Relaxed structures: I-42m Cu2ZnGeS4(103) on I-42d CuGaS2(103)

1 cell of Cu2ZnGeS4(103) on 1 of CuGaS2(103), with [010] along [010]; the film is strained by +0.8% and +0.2% in the plane and −0.5% along its normal. The learned potential PET-MAD placed the film on the substrate, for up to three pairs of terminations. DFT then relaxed up to 6 Å on each side of the interface, with the rest of the substrate held and the rest of the film rigid, and the same atoms of each slab alone.

The interface (32 Cu, 16 Ga, 8 Ge, 64 S and 8 Zn atoms), relaxed in r2SCAN+rVV10:
128
Lattice="5.3055 0 0 -2.6528 9.5236 0 0 0 60.48" pbc="T T F"
S -1.63 8.848 7.164
Cu 2.532 0.661 7.79
S -1.418 5.256 7.781
Cu -0.427 7.234 8.184
S 4.034 1.616 8.95
Ga -0.41 3.707 8.867
Ga 2.722 9.225 9.14
S 1.332 7.414 9.571
Cu 2.847 5.596 9.777
S 1.325 3.845 10.308
Cu 2.58 1.969 10.708
S 1.306 0.111 11.056
Ga 0.02 7.828 11.393
S -1.345 6.007 11.756
Ga 0.003 4.203 12.161
S 3.979 2.358 12.504
Cu 0 0.533 12.869
S 1.329 8.23 13.233
Cu 2.653 6.403 13.598
S 1.326 4.579 13.963
Ga 2.653 2.75 14.326
S 1.324 0.923 14.691
Ga 0 8.62 15.055
S -1.326 6.791 15.418
Cu 0 4.967 15.783
S 3.982 3.14 16.148
Cu 0 1.313 16.512
S 1.326 9.012 16.878
Ga 2.653 7.183 17.241
S 1.324 5.357 17.605
Ga 2.653 3.53 17.969
S 1.326 1.701 18.332
Cu 0 9.4 18.698
S -1.324 7.573 19.062
Cu 0 5.747 19.426
S 3.979 3.922 19.792
Ga 0 2.093 20.155
S 3.977 0.267 20.519
Ga 2.653 7.963 20.883
S 1.326 6.135 21.246
Cu 2.653 4.31 21.612
S 1.329 2.483 21.976
Cu 2.653 0.657 22.34
S -1.326 8.356 22.706
Ga 0 6.527 23.069
S 3.977 4.7 23.433
Ga 0 2.873 23.798
S 3.979 1.045 24.16
Cu 2.646 8.738 24.518
S 1.329 6.913 24.891
Cu 2.656 5.09 25.255
S 1.337 3.264 25.613
Ga 2.66 1.429 25.992
S -1.331 9.129 26.33
Ga -0.002 7.32 26.707
S -1.317 5.471 27.074
Cu -0.014 3.627 27.41
S 3.994 1.812 27.799
Cu 0.045 0.005 28.196
S 1.339 7.704 28.527
Ga 2.621 5.862 28.853
S 1.335 4.005 29.221
Ga 2.671 2.11 29.655
S 1.342 0.362 30.006
Cu 0.006 8.088 30.335
S -1.363 6.29 30.731
Zn -0.008 4.354 31.121
S 3.982 2.522 31.451
Cu 0.018 0.71 31.791
S 1.342 8.41 32.139
Ge 2.585 6.612 32.59
S 1.375 4.764 32.953
Cu 2.662 2.901 33.261
S 1.278 1.136 33.639
Zn -0.016 8.804 34.017
S -1.36 6.89 34.346
Cu -0.015 5.095 34.728
S 4.021 3.243 35.059
Ge 0.002 1.437 35.463
S 1.376 9.146 35.866
Cu 2.651 7.283 36.183
S 1.291 5.497 36.548
Zn 2.656 3.621 36.916
S 1.295 1.742 37.278
Cu -0.007 9.473 37.642
S -1.281 7.616 37.965
Ge 0.007 5.809 38.371
S 4.028 4.003 38.782
Cu -0.001 2.14 39.1
S 3.943 0.355 39.465
Zn 2.656 8.002 39.832
S 1.295 6.123 40.194
Cu 2.646 4.33 40.559
S 1.372 2.473 40.881
Ge 2.659 0.667 41.288
S -1.277 8.385 41.698
Cu -0.001 6.522 42.016
S 3.943 4.736 42.381
Zn 0.004 2.86 42.749
S 3.947 0.981 43.11
Cu 2.646 8.711 43.475
S 1.372 6.854 43.798
Ge 2.659 5.048 44.204
S 1.376 3.242 44.614
Cu 2.651 1.379 44.932
S -1.362 9.117 45.297
Zn 0.004 7.241 45.665
S -1.358 5.362 46.027
Cu -0.007 3.569 46.391
S 4.025 1.712 46.714
Ge 2.659 9.43 47.12
S 1.376 7.623 47.531
Cu 2.651 5.761 47.848
S 1.286 3.985 48.218
Zn 2.662 2.118 48.583
S 1.31 0.222 48.938
Cu -0.008 7.934 49.327
S -1.302 6.094 49.637
Ge 0.008 4.309 50.062
S 4.1 2.433 50.406
Cu 0.202 0.632 50.901
S 1.353 8.392 51.123
Zn 2.589 6.356 51.544
Cu 2.336 2.671 51.687
S 1.183 4.566 51.92
Ge -0.441 8.59 52.388
S 1.415 1.018 52.805
S -1.317 6.899 53.317

The strained slab of I-42m Cu2ZnGeS4(103) alone (16 Cu, 8 Ge, 32 S and 8 Zn atoms), relaxed in r2SCAN+rVV10:
64
Lattice="5.3055 0 0 -2.6528 9.5236 0 0 0 35.84" pbc="T T F"
S -1.609 6.182 6.585
S 3.822 2.484 6.98
Cu -0.097 7.565 7.093
Zn -0.419 4.341 7.477
S 1.467 8.54 8.121
Cu -0.291 1.135 8.151
Ge 2.585 6.589 8.494
S 1.391 4.709 8.886
Cu 2.885 2.883 9
S 1.355 1.179 9.596
Zn -0.025 8.778 9.963
S -1.369 6.87 10.293
Cu -0.001 5.072 10.653
S 4.004 3.232 10.984
Ge 0.01 1.446 11.398
S 1.376 9.146 11.809
Cu 2.651 7.283 12.127
S 1.291 5.497 12.492
Zn 2.656 3.621 12.86
S 1.295 1.742 13.221
Cu -0.007 9.473 13.586
S -1.281 7.616 13.908
Ge 0.007 5.809 14.315
S 4.028 4.003 14.725
Cu -0.001 2.14 15.043
S 3.943 0.355 15.408
Zn 2.656 8.002 15.776
S 1.295 6.123 16.137
Cu 2.646 4.33 16.502
S 1.372 2.473 16.825
Ge 2.659 0.667 17.231
S -1.277 8.385 17.642
Cu -0.001 6.522 17.959
S 3.943 4.736 18.324
Zn 0.004 2.86 18.692
S 3.947 0.981 19.054
Cu 2.646 8.711 19.418
S 1.372 6.854 19.741
Ge 2.659 5.048 20.147
S 1.376 3.242 20.558
Cu 2.651 1.379 20.875
S -1.362 9.117 21.241
Zn 0.004 7.241 21.608
S -1.358 5.362 21.97
Cu -0.007 3.569 22.335
S 4.025 1.712 22.657
Ge 2.659 9.43 23.064
S 1.376 7.623 23.474
Cu 2.651 5.761 23.792
S 1.286 3.985 24.161
Zn 2.662 2.118 24.526
S 1.31 0.222 24.881
Cu -0.008 7.934 25.271
S -1.302 6.094 25.581
Ge 0.008 4.309 26.006
S 4.1 2.433 26.35
Cu 0.202 0.632 26.844
S 1.353 8.392 27.066
Zn 2.589 6.356 27.488
Cu 2.336 2.671 27.63
S 1.183 4.566 27.863
Ge -0.441 8.59 28.331
S 1.415 1.018 28.748
S -1.317 6.899 29.26

The interface (32 Cu, 16 Ga, 8 Ge, 64 S and 8 Zn atoms), relaxed in r2SCAN+rVV10:
128
Lattice="5.3055 0 0 -2.6528 9.5236 0 0 0 60.48" pbc="T T F"
S 3.842 0.803 7.11
S 1.322 6.67 7.929
Ga 2.185 8.774 8.124
S 1.344 3.039 8.835
Ga 2.302 5.022 9.031
Cu 2.83 1.152 9.076
S -1.349 8.917 9.561
Cu 0.097 7.101 9.835
S -1.229 5.278 10.355
Ga 0.002 3.321 10.635
S 3.947 1.549 11.042
Ga 2.679 9.28 11.413
S 1.323 7.458 11.755
Cu 2.633 5.607 12.108
S 1.314 3.783 12.492
Cu 2.653 1.97 12.867
S 1.326 0.145 13.232
Ga 0 7.84 13.595
S -1.329 6.013 13.959
Ga 0 4.187 14.324
S 3.979 2.358 14.687
Cu 0 0.533 15.052
S 1.329 8.23 15.417
Cu 2.653 6.403 15.781
S 1.326 4.579 16.147
Ga 2.653 2.75 16.509
S 1.324 0.923 16.874
Ga 0 8.62 17.238
S -1.326 6.791 17.601
Cu 0 4.967 17.967
S 3.982 3.14 18.331
Cu 0 1.313 18.695
S 1.326 9.012 19.061
Ga 2.653 7.183 19.424
S 1.324 5.357 19.788
Ga 2.653 3.53 20.152
S 1.326 1.701 20.515
Cu 0 9.4 20.881
S -1.324 7.573 21.245
Cu 0 5.747 21.609
S 3.979 3.922 21.975
Ga 0 2.093 22.338
S 3.977 0.267 22.702
Ga 2.653 7.963 23.066
S 1.326 6.135 23.429
Cu 2.653 4.31 23.795
S 1.329 2.483 24.159
Cu 2.653 0.657 24.524
S -1.327 8.355 24.893
Ga -0.004 6.525 25.244
S 3.984 4.695 25.617
Ga 0.01 2.857 25.989
S 3.978 1.04 26.328
Cu 2.659 8.753 26.719
S 1.331 6.915 27.074
Cu 2.649 5.077 27.422
S 1.336 3.258 27.8
Ga 2.728 1.465 28.21
S -1.313 9.155 28.532
Ga -0.034 7.319 28.851
S -1.354 5.466 29.252
Cu 0.009 3.649 29.632
S 3.992 1.841 30.001
Cu 5.282 0.024 30.321
S 1.354 7.698 30.689
Ge 2.645 5.803 31.101
S 1.362 4.038 31.427
Cu 2.655 2.205 31.785
S 1.267 0.448 32.153
Zn -0.062 8.124 32.581
S -1.356 6.2 32.889
Cu 0.019 4.402 33.217
S 4.016 2.567 33.579
Ge -0.008 0.765 33.983
S 1.377 8.454 34.383
Cu 2.649 6.592 34.712
S 1.283 4.814 35.067
Zn 2.653 2.942 35.44
S 1.293 1.059 35.802
Cu -0.005 8.792 36.159
S -1.283 6.941 36.487
Ge 0.004 5.135 36.894
S 4.026 3.328 37.304
Cu -0.004 1.465 37.622
S 1.288 9.203 37.987
Zn 2.654 7.327 38.355
S 1.292 5.448 38.716
Cu 2.643 3.655 39.081
S 1.37 1.798 39.403
Ge 0.004 9.516 39.81
S -1.28 7.709 40.22
Cu -0.004 5.847 40.538
S 3.941 4.061 40.903
Zn 0.001 2.185 41.271
S 3.945 0.306 41.632
Cu 2.643 8.036 41.997
S 1.369 6.179 42.32
Ge 2.657 4.373 42.726
S 1.373 2.567 43.137
Cu 2.649 0.704 43.454
S -1.365 8.442 43.819
Zn 0.001 6.566 44.187
S 3.945 4.687 44.549
Cu -0.01 2.894 44.913
S 4.022 1.037 45.236
Ge 2.657 8.755 45.642
S 1.373 6.948 46.053
Cu 2.649 5.085 46.37
S 1.288 3.3 46.736
Zn 2.654 1.424 47.103
S -1.361 9.069 47.465
Cu -0.01 7.275 47.829
S -1.283 5.418 48.152
Ge 0.005 3.598 48.555
S 4.007 1.808 48.973
Cu 2.657 9.493 49.308
S 1.284 7.702 49.66
Zn 2.611 5.791 49.992
S 1.347 3.862 50.348
Cu 2.889 2.154 50.953
S 1.388 0.328 51.084
Ge -0.062 7.976 51.466
Cu -0.298 3.896 51.802
S -1.187 6.03 51.82
Zn 4.873 0.697 52.492
Cu 2.548 7.016 52.822
S 3.813 2.558 52.974
S 1.036 8.378 53.379

The strained slab of I-42m Cu2ZnGeS4(103) alone (16 Cu, 8 Ge, 32 S and 8 Zn atoms), relaxed in r2SCAN+rVV10:
64
Lattice="5.3055 0 0 -2.6528 9.5236 0 0 0 35.84" pbc="T T F"
S 1.334 7.644 6.594
S 1.417 3.998 7.096
Ge 2.217 5.954 7.524
S 1.185 0.449 7.97
Cu 2.346 2.344 8.19
Zn -0.051 8.204 8.362
S -1.288 6.158 8.783
Cu 0.191 4.384 8.98
S 4.103 2.592 9.478
Ge 0.019 0.715 9.839
S 1.354 8.461 10.269
Cu 2.658 6.609 10.552
S 1.307 4.804 10.957
Zn 2.67 2.92 11.316
S 1.295 1.051 11.678
Cu -0.013 8.784 12.052
S -1.281 6.927 12.368
Ge 0.006 5.121 12.775
S 4.028 3.315 13.185
Cu -0.002 1.452 13.503
S 1.29 9.19 13.868
Zn 2.656 7.314 14.236
S 1.294 5.435 14.597
Cu 2.645 3.642 14.962
S 1.371 1.785 15.285
Ge 0.006 9.502 15.691
S -1.278 7.696 16.102
Cu -0.002 5.833 16.419
S 3.943 4.048 16.784
Zn 0.003 2.172 17.152
S 3.947 0.293 17.514
Cu 2.645 8.023 17.878
S 1.371 6.166 18.201
Ge 2.659 4.36 18.607
S 1.375 2.554 19.018
Cu 2.651 0.691 19.335
S -1.363 8.429 19.701
Zn 0.003 6.553 20.068
S 3.947 4.674 20.43
Cu -0.008 2.881 20.794
S 4.024 1.024 21.117
Ge 2.659 8.741 21.524
S 1.375 6.935 21.934
Cu 2.651 5.072 22.252
S 1.29 3.287 22.617
Zn 2.656 1.411 22.985
S -1.359 9.055 23.346
Cu -0.008 7.262 23.711
S -1.281 5.405 24.033
Ge 0.007 3.584 24.436
S 4.009 1.795 24.854
Cu 2.659 9.479 25.189
S 1.286 7.689 25.541
Zn 2.612 5.777 25.873
S 1.349 3.849 26.23
Cu 2.891 2.141 26.834
S 1.39 0.315 26.965
Ge -0.06 7.963 27.347
Cu -0.296 3.883 27.683
S -1.185 6.017 27.701
Zn 4.875 0.684 28.374
Cu 2.55 7.002 28.703
S 3.815 2.545 28.855
S 1.038 8.364 29.261

The interface (32 Cu, 16 Ga, 8 Ge, 64 S and 8 Zn atoms), relaxed in r2SCAN+rVV10:
128
Lattice="5.3055 0 0 -2.6528 9.5236 0 0 0 60.48" pbc="T T F"
S -1.63 8.848 7.155
Cu 2.532 0.661 7.782
S -1.418 5.256 7.773
Cu -0.427 7.234 8.175
S 4.034 1.616 8.941
Ga -0.41 3.707 8.859
Ga 2.722 9.225 9.131
S 1.332 7.414 9.562
Cu 2.847 5.596 9.768
S 1.325 3.845 10.299
Cu 2.58 1.969 10.7
S 1.306 0.111 11.048
Ga 0.02 7.828 11.385
S -1.345 6.007 11.747
Ga 0.003 4.203 12.152
S 3.979 2.358 12.495
Cu 0 0.533 12.861
S 1.329 8.23 13.225
Cu 2.653 6.403 13.589
S 1.326 4.579 13.955
Ga 2.653 2.75 14.318
S 1.324 0.923 14.682
Ga 0 8.62 15.046
S -1.326 6.791 15.409
Cu 0 4.967 15.775
S 3.982 3.14 16.139
Cu 0 1.313 16.503
S 1.326 9.012 16.869
Ga 2.653 7.183 17.232
S 1.324 5.357 17.596
Ga 2.653 3.53 17.961
S 1.326 1.701 18.323
Cu 0 9.4 18.689
S -1.324 7.573 19.053
Cu 0 5.747 19.418
S 3.979 3.922 19.783
Ga 0 2.093 20.146
S 3.977 0.267 20.511
Ga 2.653 7.963 20.875
S 1.326 6.135 21.238
Cu 2.653 4.31 21.603
S 1.329 2.483 21.968
Cu 2.653 0.657 22.332
S -1.326 8.356 22.698
Ga 0 6.527 23.06
S 3.977 4.7 23.425
Ga 0 2.873 23.789
S 3.979 1.045 24.152
Cu 2.654 8.741 24.516
S 1.327 6.919 24.884
Cu 2.641 5.094 25.227
S 1.334 3.261 25.613
Ga 2.651 1.414 25.977
S -1.326 9.119 26.33
Ga 0.046 7.331 26.744
S -1.317 5.474 27.029
Cu -0.01 3.647 27.412
S 3.987 1.828 27.787
Cu -2.631 9.517 28.19
S 1.311 7.712 28.593
Ga 2.676 5.959 28.81
S 1.328 4.026 29.214
Ga 2.618 1.99 29.611
S 1.351 0.271 29.99
S -1.276 6.302 30.659
Ge -0.053 4.436 31.047
S 4.033 2.567 31.417
Cu 0.005 0.676 31.746
S 1.197 8.494 32.059
Zn 2.569 6.722 32.533
S 1.267 4.737 32.826
Cu 2.629 2.934 33.182
S 1.346 1.095 33.559
Ge 0.012 8.817 33.904
S -1.288 7.003 34.337
Cu -0.019 5.141 34.661
S 3.921 3.356 35.017
Zn -0.023 1.468 35.403
S 1.267 9.122 35.758
Cu 2.632 7.34 36.107
S 1.349 5.487 36.439
Ge 2.636 3.681 36.846
S 1.353 1.875 37.256
Cu 2.628 0.012 37.574
S -1.385 7.75 37.939
Zn -0.02 5.874 38.307
S 3.924 3.995 38.668
Cu -0.03 2.202 39.033
S 4.002 0.344 39.356
Ge 2.636 8.062 39.762
S 1.353 6.256 40.172
Cu 2.628 4.393 40.49
S 1.267 2.607 40.855
Zn 2.633 0.731 41.223
S -1.381 8.376 41.584
Cu -0.03 6.583 41.949
S -1.304 4.726 42.272
Ge -0.017 2.92 42.678
S 4.005 1.113 43.089
Cu 2.628 8.774 43.406
S 1.267 6.989 43.772
Zn 2.633 5.113 44.139
S 1.272 3.234 44.501
Cu 2.622 1.44 44.865
S -1.304 9.107 45.188
Ge -0.017 7.301 45.595
S -1.3 5.495 46.005
Cu -0.024 3.632 46.323
S 3.92 1.846 46.688
Zn 2.633 9.494 47.056
S 1.272 7.615 47.417
Cu 2.622 5.822 47.782
S 1.349 3.965 48.104
Ge 2.637 2.144 48.507
S 1.334 0.355 48.925
Cu -0.016 8.039 49.26
S -1.389 6.248 49.612
Zn -0.063 4.337 49.944
S 3.979 2.409 50.301
Cu 0.216 0.7 50.905
S 1.367 8.398 51.036
Ge 2.57 6.522 51.418
Cu 2.334 2.442 51.754
S 1.446 4.577 51.772
Zn -0.453 8.767 52.444
Cu -0.125 5.562 52.774
S 1.139 1.104 52.926
S -1.637 6.924 53.332
